Relaxed point defects in Li2MgSnSe4 (Pmn21)

Each is one defect in a periodic cell, named by the atoms that it adds and removes. Nearby atoms may have rearranged, and its site needn't be the most stable one. Unless it was free, the lattice is the bulk crystal's, which may come from another functional.

One Se vacancy (Li12Mg6Se23Sn6, charge +2), loosely relaxed in r2SCAN+rVV10:
47
Lattice="0 7.2807 -6.7656 8.2348 0 -6.7656 -8.2348 -7.2807 -6.7656" pbc="T T T"
Se 0.302 -1.083 -17.812
Sn -0.769 0.803 -16.682
Se -1.984 -2.427 -14.472
Se -0.052 -6.042 -14.369
Se -3.982 1.064 -14.421
Se -0.031 1.331 -14.378
Se 6.137 4.819 -14.403
Se 1.984 -2.447 -13.969
Li 2.2 2.464 -13.779
Li -2.113 -4.856 -13.674
Sn -4.11 -1.332 -13.607
Mg -0.101 -1.061 -13.38
Li -2.1 2.475 -13.434
Se 2.151 2.505 -11.185
Se -2.22 -4.855 -11.064
Se -4.157 -1.619 -11.078
Se 6.153 2.437 -11.07
Se 4.259 5.989 -11.043
Se 4.121 -1.203 -10.883
Se -2.029 2.539 -10.926
Se -0.33 -0.919 -10.809
Li 6.392 4.804 -10.309
Mg -4.328 -6.196 -10.239
Li 1.898 -2.009 -10.178
Li 2.151 4.889 -10.234
Mg 4.125 1.225 -10.108
Sn 0.134 1.512 -10.095
Li -2.079 -2.633 -9.996
Mg -2.975 0.354 -10.044
Li -6.193 -2.332 -9.72
Se -4.114 1.048 -7.849
Se 2.046 -2.387 -7.683
Se 2.064 4.771 -7.69
Li -6.095 -4.912 -7.598
Se 4.012 1.239 -7.552
Se 0.017 1.432 -7.572
Se -2.103 -2.407 -7.525
Li -2.196 2.396 -6.852
Mg -0.015 6.094 -6.897
Sn 4.121 -1.175 -6.823
Mg 0.006 -1.035 -6.838
Sn -4.129 -1.16 -6.636
Li 2.053 2.503 -6.562
Se 0.086 -1.152 -4.265
Se 1.929 2.597 -4.005
Li -1.994 -2.314 -3.396
Sn -0.098 1.19 -3.375

One Se vacancy (Li12Mg6Se23Sn6, charge -2), relaxed in r2SCAN+rVV10:
47
Lattice="0 7.2807 -6.7656 8.2348 0 -6.7656 -8.2348 -7.2807 -6.7656" pbc="T T T"
Se 0.08 -1.221 -17.742
Sn -0.08 1.068 -16.356
Se 0.004 -6.02 -14.436
Se 2.072 -2.461 -14.354
Se -2.018 -2.353 -14.396
Se 6.312 4.883 -14.383
Se -4.134 1.143 -14.3
Se 3.59 1.346 -14.247
Mg 0.113 -0.989 -13.842
Li 1.51 2.852 -13.7
Li -1.988 -4.799 -13.478
Sn -4.058 -1.225 -13.377
Li -2.285 2.47 -13.28
Se -0.056 -1.01 -11.232
Se 4.079 -1.246 -11.112
Se 6.144 2.435 -11.081
Se 4.154 5.978 -11.051
Se -2.029 -5.022 -10.963
Se 1.895 2.539 -11.016
Se 1.822 -4.914 -10.909
Se -3.99 -1.305 -10.832
Se -2.234 2.499 -10.803
Li 1.999 -2.402 -10.366
Mg 4.026 1.122 -10.297
Sn -0.113 1.26 -10.15
Li 6.273 4.857 -10.249
Mg -4.108 -6.191 -10.148
Li -6.178 -2.476 -10.112
Li 2.049 4.929 -10.142
Li -1.775 -2.677 -10.002
Mg -4.351 1.178 -10.003
Se -0.798 -3.428 -7.761
Se 2.312 -2.187 -7.788
Se 4.19 1.337 -7.681
Se -0.202 1.176 -7.608
Se 2.154 4.828 -7.572
Sn -3.861 -1.174 -7.013
Mg 0.104 -1.286 -6.86
Li -2.39 2.423 -6.932
Sn 4.306 -1.054 -6.83
Li 1.987 2.332 -6.826
Li -6.229 -4.831 -6.693
Mg 0.103 6.164 -6.708
Se -0.017 -1.189 -4.273
Se 2.042 2.375 -4.269
Li -2.126 -2.295 -3.391
Sn -0.048 1.199 -3.436

One Se vacancy (Li12Mg6Se23Sn6, charge +1, atomic moments summing to 0.6 μB), relaxed in r2SCAN+rVV10:
47
Lattice="0 7.2807 -6.7656 8.2348 0 -6.7656 -8.2348 -7.2807 -6.7656" pbc="T T T"
Se 0.286 -1.077 -17.821
Sn -1.19 0.473 -16.44
Se -0.069 -6.07 -14.398
Se -1.961 -2.391 -14.44
Se -4.001 1.121 -14.414
Se 0.044 1.362 -14.364
Se 6.148 4.833 -14.411
Se 1.97 -2.427 -14.014
Li 2.201 2.444 -13.77
Li -2.096 -4.848 -13.608
Sn -4.101 -1.285 -13.601
Mg -0.071 -0.968 -13.363
Li -2.011 2.428 -13.438
Se 2.178 2.537 -11.159
Se -2.117 -4.876 -11.09
Se -4.179 -1.534 -11.074
Se 6.151 2.421 -11.07
Se 4.24 6.008 -11.045
Se 4.08 -1.222 -10.901
Se -2.013 2.558 -10.916
Se -0.328 -0.911 -10.783
Mg -4.236 -6.102 -10.299
Li 6.439 4.805 -10.343
Li 1.868 -2.068 -10.174
Li 2.134 4.927 -10.23
Mg 4.129 1.205 -10.117
Sn 0.155 1.52 -10.107
Li -2.137 -2.685 -10.047
Mg -2.953 0.377 -10.026
Li -6.257 -2.314 -9.799
Se -4.063 1.058 -7.813
Se 2.061 -2.398 -7.683
Se 2.085 4.799 -7.7
Li -6.135 -4.899 -7.64
Se 4.034 1.237 -7.568
Se 0.051 1.426 -7.577
Se -2.106 -2.43 -7.546
Mg 0.001 -1.053 -6.875
Sn 4.127 -1.172 -6.816
Li -2.147 2.414 -6.844
Mg -0.002 6.085 -6.805
Sn -4.132 -1.185 -6.663
Li 2.085 2.525 -6.578
Se 0.058 -1.17 -4.301
Se 1.935 2.577 -4.027
Li -2.02 -2.298 -3.394
Sn -0.087 1.169 -3.39

One Se vacancy (Li12Mg6Se23Sn6, charge -1, atomic moments summing to 0.6 μB), relaxed in r2SCAN+rVV10:
47
Lattice="0 7.2807 -6.7656 8.2348 0 -6.7656 -8.2348 -7.2807 -6.7656" pbc="T T T"
Se 0.022 -1.211 -17.722
Sn -0.002 1.035 -16.377
Se -0.004 -6.014 -14.374
Se 1.981 -2.518 -14.412
Se -2.072 -2.438 -14.392
Se 4.018 1.255 -14.409
Se 6.21 4.838 -14.387
Se -4.108 1.166 -14.339
Mg 0.005 -1.085 -13.796
Li -2.118 2.498 -13.598
Li 2.118 2.576 -13.551
Sn -4.125 -1.225 -13.479
Li -2.024 -4.863 -13.401
Se 0.013 -1.054 -11.209
Se -2.062 2.486 -11.065
Se 4.084 -1.303 -10.963
Se 6.18 2.413 -11.033
Se 2.039 2.491 -11.018
Se 4.132 5.964 -11.017
Se -1.955 -4.958 -10.853
Se 1.9 -4.929 -10.886
Se -4.074 -1.296 -10.942
Li -1.93 -2.485 -10.259
Li 1.979 -2.464 -10.263
Mg -4.081 -6.176 -10.174
Li -6.204 -2.471 -10.187
Mg 4.111 1.105 -10.187
Mg -4.172 1.18 -10.205
Sn -0.022 1.252 -10.197
Li 6.236 4.83 -10.206
Li 2.05 4.898 -10.141
Se -1.869 -2.485 -7.716
Se 2.029 -2.367 -7.693
Se -0.035 1.324 -7.662
Se 4.156 1.222 -7.606
Se 2.055 4.837 -7.597
Sn -4.081 -1.248 -6.826
Sn 4.133 -1.196 -6.809
Mg 0.017 -1.084 -6.79
Li -2.148 2.433 -6.827
Li 2.075 2.41 -6.798
Li -6.204 -4.887 -6.667
Mg -0.003 6.153 -6.717
Se 2.059 2.385 -4.256
Se 0.002 -1.174 -4.222
Li -2.057 -2.384 -3.398
Sn -0.005 1.206 -3.371

One Li vacancy (Li11Mg6Se24Sn6, charge -1), relaxed in r2SCAN+rVV10:
47
Lattice="0 7.2807 -6.7656 8.2348 0 -6.7656 -8.2348 -7.2807 -6.7656" pbc="T T T"
Se 0.011 -1.173 -17.739
Sn 0.018 1.219 -16.899
Se 0.146 -5.9 -14.362
Se -2.062 -2.474 -14.368
Se -0.035 1.249 -14.353
Se 4.109 1.178 -14.407
Se 6.206 4.878 -14.364
Se 2.113 -2.566 -14.322
Se -4.271 1.182 -14.307
Mg 0.058 -1.196 -13.598
Li -2.165 2.379 -13.593
Li 2.057 2.399 -13.564
Li -2.01 -4.908 -13.53
Sn -4.098 -1.185 -13.54
Se 1.983 -4.855 -11.102
Se -2.072 -4.862 -10.968
Se -4.109 -1.301 -10.994
Se 4.125 -1.275 -11.016
Se 0.017 -1.186 -11
Se -2.068 2.445 -11.014
Se 2.029 2.447 -11.004
Se 6.187 2.445 -11.011
Se 4.122 5.997 -10.981
Li 2.061 -2.473 -10.193
Li -2.03 -2.431 -10.166
Mg -4.193 1.143 -10.239
Mg 4.121 1.133 -10.193
Sn -0.024 1.196 -10.172
Li 6.216 4.859 -10.151
Mg -4.144 -6.142 -10.095
Li -6.186 -2.44 -10.11
Li 2.037 4.868 -10.142
Se -2.059 -2.439 -7.61
Se 2.091 -2.44 -7.616
Se 4.143 1.176 -7.611
Se 0 1.282 -7.634
Se 2.079 4.828 -7.599
Sn -4.15 -1.22 -6.803
Sn 4.135 -1.199 -6.751
Mg 0.001 -1.131 -6.788
Li -2.083 2.427 -6.795
Li 2.086 2.414 -6.792
Mg 0.052 6.247 -6.792
Se 2.033 2.43 -4.265
Se 0.005 -1.163 -4.213
Li -2.034 -2.412 -3.4
Sn 0 1.221 -3.325

One Mg vacancy (Li12Mg5Se24Sn6, charge -1, atomic moments summing to 0.6 μB), relaxed in r2SCAN+rVV10:
47
Lattice="0 7.2807 -6.7656 8.2348 0 -6.7656 -8.2348 -7.2807 -6.7656" pbc="T T T"
Se 0.019 -1.153 -17.758
Sn -0.007 1.231 -16.917
Se 0.015 -6.009 -14.399
Se -2.063 -2.447 -14.37
Se 2.088 -2.433 -14.379
Se -4.109 1.179 -14.397
Se -0.022 1.299 -14.383
Se 6.216 4.807 -14.421
Se 4.054 1.203 -14.339
Li -2.076 -4.887 -13.562
Mg 0.013 -1.118 -13.564
Li -2.071 2.517 -13.556
Sn -4.119 -1.208 -13.539
Li 2.043 2.446 -13.477
Se -2.059 -4.813 -11.001
Se 2.028 -4.796 -11.001
Se -4.114 -1.255 -10.999
Se 4.119 -1.301 -10.983
Se 0.008 -1.183 -11.01
Se -2.056 2.448 -10.994
Se 6.177 2.463 -10.979
Se 4.157 5.974 -10.998
Se 1.998 2.432 -10.908
Mg -4.139 -6.158 -10.227
Li -6.18 -2.41 -10.153
Mg 4.114 1.125 -10.165
Li 1.979 4.929 -10.233
Li 6.225 4.862 -10.152
Li -2.03 -2.387 -10.121
Li 2.023 -2.391 -10.051
Mg -4.132 1.172 -10.149
Sn -0.048 1.164 -10.068
Se -1.983 -2.302 -7.598
Se -0.087 1.022 -7.56
Se 4.133 1.117 -7.587
Se 2.08 4.805 -7.632
Se 2.038 -2.46 -7.515
Li -6.155 -4.855 -6.796
Sn 4.101 -1.297 -6.787
Sn -4.073 -1.198 -6.766
Li 2.009 2.277 -6.807
Li -2.06 2.368 -6.783
Mg 0.01 6.139 -6.814
Se 0.048 -1.076 -4.491
Se 2.027 2.471 -4.248
Li -1.94 -2.368 -3.485
Sn -0.009 1.158 -3.422

One Sn vacancy (Li12Mg6Se24Sn5, charge -4), loosely relaxed in r2SCAN+rVV10:
47
Lattice="0 7.2807 -6.7656 8.2348 0 -6.7656 -8.2348 -7.2807 -6.7656" pbc="T T T"
Se 0.132 -1.051 -17.624
Se 2.073 -2.44 -14.465
Se -4.2 1.092 -14.45
Se -0.037 -6.021 -14.39
Se -2.105 -2.497 -14.445
Se 4.059 1.143 -14.356
Se 6.199 4.871 -14.362
Se -0.072 1.281 -13.635
Sn -4.117 -1.245 -13.527
Mg -0.023 -1.212 -13.531
Li 2.074 2.435 -13.466
Li -2.271 2.395 -13.412
Li -2.089 -4.829 -13.319
Se 2.326 -4.549 -11.126
Se 6.234 2.479 -11.065
Se -4.051 -1.322 -11.001
Se 4.151 5.946 -10.991
Se -1.979 -4.854 -10.929
Se 0.055 -1.365 -10.927
Se 4.15 -1.115 -10.937
Sn -0.046 1.193 -10.864
Se -2.291 2.427 -10.876
Se 2.154 2.596 -10.942
Li -6.232 -2.466 -10.35
Mg -3.906 -6.128 -10.264
Li 6.421 4.966 -10.277
Li -2.036 -2.596 -10.164
Mg -4.414 1.071 -10.175
Mg 4.161 1.279 -10.154
Li 2.159 -2.412 -10.114
Li 2.014 4.947 -10.125
Se -0.007 1.262 -7.921
Se 2.072 -2.426 -7.584
Se 4.138 1.188 -7.58
Se 2.035 4.824 -7.591
Se -2.114 -2.456 -7.541
Mg -0.034 -1.01 -6.914
Li -2.005 2.338 -6.93
Li 1.95 2.333 -6.862
Sn 4.132 -1.205 -6.75
Li -6.17 -4.851 -6.723
Sn -4.173 -1.227 -6.711
Mg 0.024 6.163 -6.509
Se -0.032 -1.185 -4.287
Se 2.084 2.32 -4.283
Li -2.085 -2.451 -3.401
Sn 0.007 1.197 -3.389

One Sn vacancy (Li12Mg6Se24Sn5, charge -3, atomic moments summing to 0.6 μB), relaxed in r2SCAN+rVV10:
47
Lattice="0 7.2807 -6.7656 8.2348 0 -6.7656 -8.2348 -7.2807 -6.7656" pbc="T T T"
Se -0.211 -0.683 -17.627
Se 0.036 -5.906 -14.452
Se 2.076 -2.452 -14.466
Se -2.135 -2.554 -14.374
Se -4.13 1.117 -14.447
Se 4.129 1.144 -14.376
Se 6.208 4.917 -14.36
Sn -4.128 -1.219 -13.517
Se -0.034 1.166 -13.547
Li 2.104 2.389 -13.465
Li -2.07 -4.944 -13.377
Mg -0.021 -1.325 -13.396
Li -2.184 2.375 -13.376
Se 2.125 -4.795 -11.052
Se 6.25 2.533 -11.088
Se -4.039 -1.341 -10.986
Se 4.144 -1.164 -10.991
Se 4.024 5.941 -10.984
Se -1.775 -5.264 -10.946
Se 2.162 2.593 -10.913
Se 0.047 -1.433 -10.823
Sn -0.009 1.146 -10.793
Se -2.196 2.501 -10.85
Mg -4.002 -6.153 -10.281
Li -6.373 -2.136 -10.293
Li -1.997 -2.79 -10.18
Li 2.208 -2.573 -10.193
Mg -4.281 1.143 -10.216
Mg 4.185 1.247 -10.189
Li 6.253 5.013 -10.209
Li 1.911 4.938 -10.078
Se 0.036 1.258 -7.959
Se -2.106 -2.506 -7.587
Se 2.089 -2.482 -7.63
Se 4.134 1.161 -7.595
Se 1.958 4.915 -7.51
Mg -0.009 -1.05 -7.01
Li -1.958 2.365 -6.952
Li 1.978 2.38 -6.883
Sn -4.143 -1.224 -6.766
Sn 4.094 -1.233 -6.753
Li -6.069 -4.837 -6.681
Mg -0.065 6.325 -6.569
Se -0.021 -1.09 -4.365
Se 2.098 2.51 -4.28
Li -2.027 -2.36 -3.409
Sn 0.046 1.271 -3.444

One interstitial Se atom (Li12Mg6Se25Sn6, charge -2), relaxed in r2SCAN+rVV10:
49
Lattice="0 7.2807 -6.7656 8.2348 0 -6.7656 -8.2348 -7.2807 -6.7656" pbc="T T T"
Se -0.18 -1.269 -17.733
Sn -0.215 1.07 -16.702
Se 1.998 -2.294 -14.519
Se -4.178 1.025 -14.458
Se 6.17 4.814 -14.488
Se 4.083 1.107 -14.41
Se 0.066 -5.988 -14.338
Se -2.09 -2.561 -14.281
Se -0.242 1.242 -14.163
Li 2.04 2.299 -13.553
Sn -4.139 -1.269 -13.495
Mg -0.017 -1.18 -13.446
Li -2.291 2.583 -13.446
Li -1.993 -4.935 -13.342
Se 6.307 2.625 -11.084
Se -4.09 -1.23 -10.979
Se 2.058 2.602 -10.976
Se 4.054 5.911 -11.033
Se 1.743 -5.022 -10.876
Se -2.191 -4.854 -10.85
Se 0.307 -1.373 -10.913
Se -1.778 2.233 -10.886
Se 4.183 -0.667 -10.837
Li 2.496 -2.546 -10.286
Mg -4.211 -6.243 -10.229
Li -1.942 -2.362 -10.214
Li -6.239 -2.329 -10.248
Mg -4.14 1.28 -10.238
Sn 0.244 1.031 -10.057
Li 1.934 4.924 -10.068
Mg 4.199 1.64 -10.033
Li 6.12 4.873 -10.03
Se 2.111 -2.508 -7.68
Se -1.989 -2.294 -7.706
Se 0.16 1.224 -7.503
Se 4.193 1.203 -7.463
Se 2.022 4.767 -7.527
Li -2.075 2.319 -6.929
Sn 4.131 -1.266 -6.822
Mg -0.056 6.144 -6.765
Li -6.034 -4.685 -6.685
Mg 0.072 -1.184 -6.746
Li 2.138 2.393 -6.655
Sn -4.121 -1.315 -6.576
Se -4.131 -3.685 -5.231
Se -0.095 -1.181 -4.163
Se 2.011 2.448 -4.158
Li -2.331 -2.505 -3.604
Sn -0.055 1.22 -3.349

One interstitial Se atom (Li12Mg6Se25Sn6, charge -1, atomic moments summing to 0.7 μB), loosely relaxed in r2SCAN+rVV10:
49
Lattice="0 7.2807 -6.7656 8.2348 0 -6.7656 -8.2348 -7.2807 -6.7656" pbc="T T T"
Se -0.129 -1.232 -17.723
Sn -0.245 1.118 -16.775
Se -4.189 0.994 -14.464
Se 6.174 4.808 -14.469
Se 2.024 -2.325 -14.409
Se 4.093 1.16 -14.415
Se 0.02 -6.005 -14.33
Se -2.075 -2.542 -14.285
Se -0.188 1.272 -14.241
Li 2.046 2.349 -13.573
Sn -4.143 -1.3 -13.488
Mg -0.035 -1.142 -13.453
Li -2.307 2.48 -13.512
Li -2.037 -4.921 -13.377
Se 6.319 2.631 -11.06
Se -4.103 -1.274 -10.963
Se -1.822 2.218 -10.951
Se 2.091 2.596 -11.005
Se 4.079 5.904 -11.036
Se 1.806 -5.002 -10.876
Se -2.212 -4.812 -10.876
Se 0.25 -1.312 -10.905
Se 4.229 -0.726 -10.862
Li 2.448 -2.488 -10.25
Mg -4.212 -6.253 -10.238
Li -6.23 -2.352 -10.171
Li -1.959 -2.354 -10.152
Mg -4.126 1.209 -10.232
Sn 0.262 1.095 -10.08
Li 1.964 4.927 -10.071
Mg 4.223 1.601 -10.042
Li 6.148 4.898 -10.03
Se 2.099 -2.487 -7.682
Se -2.032 -2.346 -7.614
Se 0.107 1.247 -7.544
Se 4.156 1.193 -7.481
Se 2.028 4.745 -7.537
Li -2.078 2.357 -6.875
Sn 4.131 -1.265 -6.817
Mg 0.064 -1.162 -6.756
Mg -0.037 6.125 -6.768
Li -6.094 -4.808 -6.75
Li 2.107 2.38 -6.653
Sn -4.119 -1.212 -6.606
Se -4.164 -3.775 -5.188
Se -0.058 -1.169 -4.174
Se 2.019 2.461 -4.145
Li -2.237 -2.495 -3.529
Sn -0.039 1.222 -3.342

One interstitial Sn atom (Li12Mg6Se24Sn7, charge +4), loosely relaxed in r2SCAN+rVV10:
49
Lattice="0 7.2807 -6.7656 8.2348 0 -6.7656 -8.2348 -7.2807 -6.7656" pbc="T T T"
Se 0.075 -1.216 -17.537
Sn 0.106 1.277 -17.033
Mg -0.242 -1.33 -14.909
Se -2.25 -2.698 -14.49
Se 0.081 1.179 -14.369
Se 0.019 -6.059 -14.269
Se 4.016 0.974 -14.325
Se -4.012 1.09 -14.279
Se 2.184 -2.36 -14.205
Se 6.126 4.852 -14.212
Li -2.053 -4.985 -13.483
Sn -4.118 -1.304 -13.497
Li 1.779 2.953 -13.508
Li -2.025 2.254 -13.371
Sn 1.952 -0.028 -12.655
Se 4.021 -1.193 -11.222
Se -0.046 -0.977 -11.246
Se 2.061 2.182 -11.064
Se -2.051 -4.976 -10.954
Se 2.126 -4.775 -11.039
Se 6.311 2.411 -10.983
Se 3.981 5.898 -10.962
Se -3.959 -1.34 -10.947
Se -2.11 2.564 -10.888
Li -1.947 -2.616 -10.286
Mg -4.13 1.088 -10.265
Li 6.055 4.785 -10.302
Li -6.028 -2.481 -10.171
Li 1.924 -2.417 -10.231
Mg -4.108 -6.295 -10.067
Mg 4.365 1.175 -9.995
Sn -0.158 1.269 -9.981
Li 1.904 4.979 -10.018
Se 2.105 -2.197 -7.778
Se -1.654 -2.689 -7.717
Se 4.055 1.269 -7.498
Se -0.165 1.358 -7.495
Se 2.029 4.772 -7.51
Sn -3.638 -1.455 -6.993
Li -6.107 -4.987 -6.819
Sn 4.122 -1.103 -6.691
Mg 0.141 -1.036 -6.681
Li -2.263 2.477 -6.687
Mg -0.002 6.09 -6.704
Li 1.993 2.417 -6.601
Se -0.167 -1.216 -4.161
Se 2.11 2.38 -4.077
Sn 0.061 1.152 -3.267
Li -2.105 -2.406 -3.135

One interstitial Sn atom (Li12Mg6Se24Sn7, charge +1, atomic moments summing to 0.6 μB), relaxed in r2SCAN+rVV10:
49
Lattice="0 7.2807 -6.7656 8.2348 0 -6.7656 -8.2348 -7.2807 -6.7656" pbc="T T T"
Se 0.029 -1.199 -17.802
Sn -0.062 1.163 -16.909
Sn 4.108 3.641 -15.995
Se -2.058 -2.501 -14.46
Se 4.114 1.303 -14.499
Se -0.029 -6.009 -14.388
Se -0.01 1.253 -14.383
Se 6.174 4.924 -14.399
Se 1.974 -2.567 -14.341
Se -4.148 1.086 -14.321
Sn -4.111 -1.329 -13.584
Mg -0.03 -1.167 -13.618
Li -2.108 2.355 -13.601
Li 2.023 2.431 -13.558
Li -2.058 -4.845 -13.524
Se 2.055 -4.884 -10.986
Se -2.067 -4.835 -11.001
Se -4.139 -1.538 -11.047
Se -0.169 -1.096 -11.049
Se 6.188 2.419 -11.03
Se -2.089 2.464 -11.021
Se 2.084 2.476 -11.048
Se 4.182 6.004 -10.967
Se 4.1 -1.248 -10.942
Li 1.825 -2.273 -10.364
Mg -4.106 0.842 -10.349
Sn 0.034 1.26 -10.178
Li 6.259 4.82 -10.224
Li 2.114 4.851 -10.191
Mg -4.121 -6.132 -10.132
Li -6.262 -2.457 -10.084
Li -2.023 -2.486 -10.095
Mg 4.124 1.179 -10.134
Se 2.066 4.753 -7.682
Se -2.001 -2.548 -7.593
Se 2.064 -2.338 -7.619
Se -0.013 1.347 -7.649
Se 4.1 1.275 -7.573
Li -6.172 -4.926 -6.794
Sn -4.143 -1.267 -6.833
Mg -0.103 -1.054 -6.848
Li -2.064 2.442 -6.765
Mg 0.123 6.168 -6.818
Sn 4.126 -1.066 -6.699
Li 2.039 2.422 -6.719
Se 0.181 -1.106 -4.304
Se 2.066 2.478 -4.21
Li -1.841 -2.216 -3.586
Sn 0.028 1.244 -3.387

Se in place of one Li atom (Li11Mg6Se25Sn6, charge -1), loosely relaxed in r2SCAN+rVV10:
48
Lattice="0 7.2807 -6.7656 8.2348 0 -6.7656 -8.2348 -7.2807 -6.7656" pbc="T T T"
Se 0.021 -1.097 -17.731
Sn -0.266 1.196 -16.713
Se -3.985 0.9 -14.51
Se 4.155 1.129 -14.51
Se -1.978 -2.648 -14.41
Se 2.085 -2.454 -14.373
Se 6.285 4.952 -14.361
Se -0.193 1.234 -14.185
Li 2.057 2.331 -13.715
Sn -4.039 -1.437 -13.56
Mg 0.018 -1.22 -13.551
Li -1.893 -5.025 -13.529
Li -2.293 2.423 -13.398
Se 2.009 2.454 -11.098
Se 6.082 2.488 -11.127
Se -2.22 -4.872 -10.995
Se -4.069 -1.495 -11.022
Se 4.144 -1.238 -11.026
Se -0.061 -1.144 -10.973
Se 4.111 6.001 -11.007
Se -2.108 2.484 -10.901
Mg -4.204 1.005 -10.379
Mg -4.358 -6.137 -10.279
Se 1.77 -4.628 -10.321
Li 2.025 -2.141 -10.157
Mg 4.077 1.176 -10.226
Sn -0.038 1.254 -10.183
Li 2.013 4.862 -10.214
Li 6.225 4.862 -10.201
Li -1.996 -2.51 -10.114
Li -6.217 -2.432 -10.122
Se -7.954 -5.879 -7.732
Se 0.032 1.253 -7.65
Se 2.052 4.79 -7.654
Se -2.074 -2.507 -7.59
Se 2.139 -2.433 -7.63
Se 4.194 1.193 -7.636
Li 2.099 2.387 -6.864
Li -2.07 2.452 -6.921
Sn -4.135 -1.212 -6.815
Mg 0.003 -1.167 -6.85
Sn 4.171 -1.189 -6.774
Mg 0.139 6.33 -6.784
Se -5.443 -5.45 -5.702
Se 1.886 2.493 -4.361
Se -0.019 -1.165 -4.287
Li -2.029 -2.373 -3.382
Sn -0.137 1.225 -3.436

Se in place of one Mg atom (Li12Mg5Se25Sn6, charge +4), loosely relaxed in r2SCAN+rVV10:
48
Lattice="0 7.2807 -6.7656 8.2348 0 -6.7656 -8.2348 -7.2807 -6.7656" pbc="T T T"
Se 0.003 -1.147 -17.732
Sn -0.049 1.223 -16.885
Se -2.249 -2.431 -14.593
Se -0.307 -5.901 -14.471
Se -0.053 1.212 -14.351
Se 5.978 5.009 -14.378
Se -4.214 1.276 -14.219
Mg -0.071 -1.27 -13.767
Li 2.088 2.155 -13.675
Sn -4.185 -1.157 -13.563
Li -2.156 -4.554 -13.362
Li -2.084 1.995 -13.201
Se 6.238 2.303 -11.259
Se 0.019 -1.28 -11.174
Se 2.215 2.382 -11.204
Se -4.077 -1.444 -11.053
Se 2.032 -4.869 -10.933
Se -2.056 -4.697 -10.864
Se 4.175 -1.45 -10.905
Se 4.17 6.122 -10.925
Se -1.908 2.327 -10.663
Mg 4.211 1.031 -10.361
Li 6.227 4.757 -10.366
Li 1.957 -2.478 -10.276
Mg -4.171 0.964 -10.312
Sn 0.266 1.057 -10.333
Li -6.2 -2.354 -10.186
Li 2.414 4.592 -10.08
Mg -4.069 -6.022 -10.005
Li -1.922 -2.3 -9.976
Se 0.966 0.852 -7.761
Se 3.366 1.145 -7.779
Se -6.069 -2.552 -7.67
Se -4.04 1.103 -7.713
Se 1.877 5.117 -7.731
Se 1.929 -2.631 -7.533
Se -1.65 -1.02 -7.444
Li -2.047 2.486 -7.022
Li -6.361 -4.925 -6.694
Mg -0.16 6.327 -6.719
Sn -4.285 -1.161 -6.622
Sn 3.947 -1.17 -6.626
Li 1.755 2.976 -6.546
Se -0.132 -2.442 -6.241
Se 2.081 2.467 -4.172
Se 0.274 -1.424 -4.083
Sn 0.026 1.258 -3.443
Li -1.946 -2.505 -3.331

Se in place of one Mg atom (Li12Mg5Se25Sn6, charge -2), loosely relaxed in r2SCAN+rVV10:
48
Lattice="0 7.2807 -6.7656 8.2348 0 -6.7656 -8.2348 -7.2807 -6.7656" pbc="T T T"
Se 0.064 -1.147 -17.762
Sn 0.053 1.237 -16.917
Se -2.169 -2.528 -14.403
Se 0.127 1.154 -14.406
Se 4.116 1.212 -14.359
Se 6.211 4.87 -14.383
Se 0.075 -5.964 -14.327
Se 1.813 -2.456 -14.306
Se -3.95 1.145 -14.31
Li -2.031 -4.893 -13.488
Sn -4.17 -1.236 -13.519
Mg -0.214 -1.166 -13.542
Li 2.08 2.487 -13.523
Li -1.706 2.543 -13.433
Se -1.976 -4.754 -10.959
Se 2.101 -4.817 -11.011
Se -4.008 -1.314 -10.982
Se 0.07 -0.978 -11.043
Se 6.229 2.508 -10.957
Se 2.073 2.572 -10.984
Se 4.163 6.079 -10.978
Se 4.09 -1.195 -10.943
Se -2.042 2.538 -10.947
Mg -4.062 1.129 -10.183
Li 6.231 4.914 -10.174
Li 1.979 5.018 -10.212
Mg -4.069 -6.068 -10.135
Li -6.129 -2.363 -10.071
Li 2.006 -2.363 -10.141
Mg 4.125 1.249 -10.137
Sn 0.035 1.357 -10.017
Li -1.704 -2.351 -9.95
Se -3.013 -2.9 -7.823
Se 2.194 -2.488 -7.663
Se 0.026 1.162 -7.567
Se 4.148 1.218 -7.557
Se 2.033 4.798 -7.613
Se -0.649 -2.482 -7.543
Li -6.033 -4.865 -6.8
Sn 4.118 -1.201 -6.77
Li -1.966 2.408 -6.765
Mg 0.01 6.17 -6.809
Sn -4.404 -1.126 -6.691
Li 2.018 2.362 -6.723
Se 0.015 -1.036 -4.411
Se 2.083 2.524 -4.152
Li -1.933 -2.281 -3.442
Sn 0.036 1.184 -3.361

Se in place of one Mg atom (Li12Mg5Se25Sn6, charge +1, atomic moments summing to 0.6 μB), relaxed in r2SCAN+rVV10:
48
Lattice="0 7.2807 -6.7656 8.2348 0 -6.7656 -8.2348 -7.2807 -6.7656" pbc="T T T"
Se 0.017 -1.182 -17.734
Sn 0.002 1.195 -16.896
Se -2.087 -2.51 -14.399
Se 2.067 -2.51 -14.393
Se -4.122 1.127 -14.356
Se 0.05 1.235 -14.364
Se 4.156 1.156 -14.406
Se 6.185 4.826 -14.379
Se 0.002 -6.003 -14.321
Mg -0.028 -1.193 -13.606
Li 2.11 2.413 -13.588
Li -2.077 -4.871 -13.463
Sn -4.118 -1.264 -13.538
Li -2.044 2.258 -13.537
Se 2.091 2.417 -11.056
Se 2.04 -4.826 -10.964
Se -4.115 -1.352 -11.001
Se 4.121 -1.304 -10.97
Se 0.031 -1.198 -11.022
Se -2.068 2.414 -11.029
Se 6.193 2.405 -11.014
Se 4.162 5.966 -10.985
Se -2.052 -4.821 -10.919
Sn 0.022 1.2 -10.282
Mg -4.111 -6.187 -10.16
Li -6.194 -2.456 -10.179
Li -1.988 -2.392 -10.21
Mg -4.14 1.071 -10.223
Li 2.16 4.77 -10.159
Li 6.232 4.827 -10.174
Li 2.036 -2.413 -10.139
Mg 4.133 1.114 -10.141
Se 0.039 1.393 -7.721
Se -2.135 -2.463 -7.57
Se 2.093 -2.442 -7.606
Se 4.153 1.161 -7.58
Se 2.056 4.798 -7.626
Li -2.082 2.422 -6.782
Mg 0.012 6.129 -6.767
Li -6.133 -4.903 -6.735
Sn -4.245 -1.17 -6.719
Sn 4.141 -1.22 -6.748
Li 2.154 2.397 -6.74
Se -0.441 -0.923 -6.587
Se 2.031 2.393 -4.215
Se 0.025 -1.255 -4.053
Li -2.096 -2.509 -3.361
Sn -0.018 1.23 -3.311
